Relaxed surfaces of Sr7V4O17 (R-3m)

Miller indices refer to the conventional cell with roughly a = 7.5 Å, c = 27.3 Å. A slab's termination, or an adsorbate's site, needn't be the most stable one. Unless it was free, the lattice is the bulk crystal's, which may come from another functional.

A (01-12) slab (34 O, 14 Sr and 8 V atoms), relaxed in r2SCAN+rVV10 with the first 24 atoms held:
56
Lattice="7.4273 0 0 0 10.1498 0 0 0 27.1091" pbc="T T F"
O 1.36 8.299 11.444
O 6.067 8.299 11.444
Sr 0 2.133 11.807
V 3.714 2.723 12.077
Sr 1.861 5.934 12.394
Sr 5.566 5.934 12.394
V 0 8.588 12.445
O 2.337 1.854 12.549
O 5.091 1.854 12.549
O 3.714 4.271 12.798
O 0 10.134 13.166
O 3.714 9.557 13.53
O 0 7.304 13.579
O 3.714 6.728 13.943
O 0 2.441 14.311
O 1.377 4.857 14.56
O 6.05 4.857 14.56
Sr 1.852 0.777 14.715
Sr 5.575 0.777 14.715
V 3.714 8.274 14.664
V 0 3.988 15.032
Sr 3.714 4.579 15.302
O 2.354 8.562 15.665
O 5.074 8.562 15.665
O 0 9.998 7.786
O 0 2.794 7.894
O 3.714 5.134 8.424
V 0 1.247 8.693
O 2.313 7.582 8.74
O 5.114 7.582 8.74
V 3.714 6.72 9.105
Sr 1.807 3.795 9.153
Sr 5.621 3.795 9.153
Sr 0 8.105 9.156
O 1.35 1.332 9.76
O 6.077 1.332 9.76
O 3.714 2.959 10.396
O 0 4.571 10.839
O 3.714 6.585 10.848
Sr 3.714 9.429 10.978
Sr 0 7.433 16.131
O 0 0.127 16.261
O 3.714 2.141 16.27
O 0 3.753 16.713
O 2.364 5.379 17.349
O 5.063 5.379 17.349
Sr 1.907 2.917 17.956
Sr 5.52 2.917 17.956
Sr 3.714 8.756 17.953
V 0 10.142 18.004
V 3.714 5.465 18.416
O 1.4 9.28 18.369
O 6.027 9.28 18.369
O 0 1.577 18.685
O 3.714 3.918 19.215
O 3.714 6.864 19.323

A (01-12) slab (34 O, 14 Sr and 8 V atoms), relaxed in r2SCAN+rVV10 with the first 24 atoms held:
56
Lattice="7.4273 0 0 0 10.1498 0 0 0 27.5644" pbc="T T F"
O 3.714 5.158 11.623
O 2.337 7.575 11.873
O 5.091 7.575 11.873
V 0 0.842 11.977
Sr 1.861 3.495 12.028
Sr 5.566 3.495 12.028
V 3.714 6.706 12.345
Sr 0 7.296 12.614
O 1.36 1.13 12.977
O 6.067 1.13 12.977
O 3.714 2.862 13.53
O 0 4.715 13.782
Sr 3.714 9.79 13.782
O 3.714 6.567 14.034
O 1.36 8.299 14.587
O 6.067 8.299 14.587
Sr 0 2.133 14.95
V 3.714 2.723 15.22
Sr 1.861 5.934 15.536
Sr 5.566 5.934 15.536
V 0 8.588 15.587
O 2.337 1.854 15.692
O 5.091 1.854 15.692
O 3.714 4.271 15.941
O 0 4.446 7.739
Sr 0 2.139 8.529
O 2.233 0.942 8.745
O 5.194 0.942 8.745
O 3.714 7.348 8.89
O 0 7.106 9.038
Sr 3.714 5.109 9.164
V 0 5.373 9.159
V 3.714 1.183 9.628
Sr 1.942 8.576 9.613
Sr 5.485 8.576 9.613
O 1.375 4.861 10.039
O 6.052 4.861 10.039
O 3.714 2.724 10.367
O 3.714 10.115 10.813
O 0 2.195 10.907
O 0 9.475 11.187
O 0 0.014 16.336
O 0 7.264 16.61
O 3.714 9.649 16.583
O 3.714 6.787 17.077
O 1.46 4.528 17.625
O 5.967 4.528 17.625
Sr 1.792 0.679 17.742
Sr 5.635 0.679 17.742
V 3.714 8.392 17.781
O 0 2.187 18.15
V 0 3.942 18.379
Sr 3.714 4.904 18.405
O 2.351 8.723 18.697
O 5.077 8.723 18.697
O 0 4.254 19.97

A (11-20) slab (51 O, 21 Sr and 12 V atoms), relaxed in r2SCAN+rVV10 with the first 32 atoms held:
84
Lattice="10.1498 0 0 4.7147 11.66 0 0 0 26.5497" pbc="T T F"
Sr 1.22 1.754 11.422
Sr 6.213 4.076 11.414
Sr 8.652 7.584 11.414
Sr 13.645 9.906 11.422
O 7.289 1.909 11.898
O 3.847 5.025 11.915
O 11.017 6.635 11.915
O 7.575 9.751 11.898
Sr 5.075 0 13.275
O 1.853 0.252 13.275
V 8.158 1.437 13.275
O 9.706 2.159 13.275
O 4.843 2.89 13.275
O 2.013 3.304 13.275
V 3.559 4.025 13.275
Sr 10.014 4.662 13.275
O 7.432 5.83 13.275
Sr 4.851 6.998 13.275
V 11.305 7.635 13.275
O 12.851 8.356 13.275
O 10.022 8.77 13.275
O 5.158 9.501 13.275
V 6.706 10.223 13.275
O 13.012 11.408 13.275
O 3.847 5.025 14.635
O 11.017 6.635 14.635
O 7.289 1.909 14.652
O 7.575 9.751 14.652
Sr 1.22 1.754 15.127
Sr 6.213 4.076 15.136
Sr 8.652 7.584 15.136
Sr 13.645 9.906 15.127
Sr 1.123 1.606 7.957
O 10.129 3.611 8.041
Sr 8.277 7.375 8.041
O 3.342 0.669 8.28
O 11.398 10.739 8.344
O 6.182 8.489 8.451
O 4.341 6.276 8.811
O 9.664 6.031 9.313
O 9.238 9.091 9.415
O 2.593 2.899 9.542
V 9.508 4.304 9.461
V 5.472 7.286 9.509
Sr 7.474 1.116 9.582
V 3.842 1.725 9.567
O 5.405 2.384 9.564
V 10.913 9.758 9.606
O 0.21 0.299 9.739
O 7.968 3.671 9.71
Sr 7.105 10.502 9.654
O 12.034 8.502 9.828
Sr 12.384 5.861 10.025
O 6.892 6.413 9.962
O 10.465 3.982 10.846
O 4.826 7.949 10.944
O 3.563 0.796 10.975
O 11.154 10.797 10.967
O 3.711 0.863 15.583
O 10.038 3.711 15.606
O 11.301 10.864 15.575
O 4.4 7.678 15.704
Sr 2.48 5.798 16.525
O 7.972 5.247 16.588
O 2.83 3.158 16.721
O 6.897 7.989 16.84
O 14.654 11.361 16.81
Sr 7.759 1.158 16.896
V 3.952 1.902 16.944
V 9.392 4.374 17.041
O 12.272 8.76 17.007
O 9.459 9.275 16.986
V 11.023 9.935 16.983
Sr 7.391 10.544 16.968
O 5.626 2.569 17.134
V 5.357 7.356 17.089
O 5.201 5.629 17.236
O 10.524 5.384 17.739
O 8.682 3.171 18.099
O 3.466 0.921 18.206
O 11.522 10.991 18.27
Sr 6.587 4.285 18.508
O 4.735 8.049 18.509
Sr 13.741 10.054 18.593

A (02-21) slab (68 O, 28 Sr and 16 V atoms), relaxed in r2SCAN+rVV10 with the first 43 atoms held:
112
Lattice="7.4273 0 0 -3.7137 18.5234 0 0 0 28.9068" pbc="T T F"
O 3.714 14.828 11.951
O 3.714 17.52 12.265
V 0 0.693 12.462
Sr 3.714 1.338 12.532
Sr -1.852 10.599 12.54
Sr 1.852 10.599 12.54
O 0 14.396 12.478
Sr 0 4.072 12.856
Sr 3.714 6.807 13.18
V 0 7.452 13.25
O 3.714 12.273 13.234
Sr -1.861 16.069 13.172
Sr 1.861 16.069 13.172
O 0 9.148 13.448
O 0 11.84 13.761
O 1.377 6.775 13.971
O 6.05 6.775 13.971
V 0 13.535 13.959
O 0 1.093 14.11
O 2.354 2.911 14.089
O 5.074 2.911 14.089
O 0 17.779 14.453
O -1.36 14.123 14.818
O 1.36 14.123 14.818
O 3.714 15.941 14.797
V 3.714 3.5 14.948
O 2.337 10.259 14.935
O 5.091 10.259 14.935
O 3.714 5.194 15.145
O 3.714 7.886 15.459
Sr 1.852 0.965 15.734
Sr 5.575 0.965 15.734
O 0 4.762 15.673
V 3.714 9.583 15.657
Sr 0 10.228 15.727
Sr 3.714 12.962 16.051
O 3.714 2.639 16.429
Sr 1.861 6.435 16.367
Sr 5.566 6.435 16.367
Sr 0 15.696 16.374
V 3.714 16.341 16.444
O 3.714 18.037 16.642
O 0 2.206 16.956
O 1.391 3.461 7.781
O 6.036 3.461 7.781
V 0 4.075 8.51
O -1.412 11.073 8.543
O 1.412 11.073 8.543
O 0 5.776 8.817
O 0 15.543 8.848
O 0 8.657 9.042
O 0 18.492 9.041
V 0 10.358 9.165
Sr 1.951 1.816 9.351
Sr 5.477 1.816 9.351
O 3.714 5.708 9.383
Sr 3.714 10.907 9.371
V 0 16.921 9.809
Sr 1.713 7.095 9.857
Sr 5.714 7.095 9.857
O 0 3.188 10.025
Sr 0 13.303 10.219
Sr 3.714 16.38 10.185
O 3.714 2.943 10.473
V 3.714 4.691 10.744
O -1.426 16.829 10.771
O 1.426 16.829 10.771
O 0 10.811 10.85
O -2.361 12.583 10.885
O 2.361 12.583 10.885
O 3.714 9.161 11.121
O 2.355 5.213 11.615
O 5.073 5.213 11.615
O 0 7.04 11.585
O 1.401 1.291 11.687
O 6.027 1.291 11.687
V 3.714 13.123 11.784
V 0 3.882 17.143
O -2.29 15.666 17.056
O 2.29 15.666 17.056
O -1.349 11.814 17.164
O 1.349 11.814 17.164
O 3.714 9.994 17.283
O 0 7.76 17.543
O 2.32 0.351 17.977
O 5.107 0.351 17.977
O 1.362 4.444 18.01
O 6.065 4.444 18.01
O 3.714 6.211 17.978
V 0 12.404 18.057
O 0 14.109 18.268
O 3.714 13.574 18.544
Sr 3.714 3.704 18.815
V 3.714 0.207 18.971
Sr 0 0.37 18.967
Sr -2 10.062 19.084
Sr 2 10.062 19.084
O 0 11.396 19.438
Sr 0 6.108 19.496
Sr -1.89 15.455 19.563
Sr 1.89 15.455 19.563
V 3.714 6.701 19.658
O 3.714 8.392 19.736
O 3.714 16.835 19.703
O 0 17.153 19.656
O 3.714 1.557 19.997
O 3.714 11.173 20.109
V 3.714 12.929 20.165
O 2.302 5.996 20.291
O 5.125 5.996 20.291
O -2.333 13.533 20.89
O 2.333 13.533 20.89
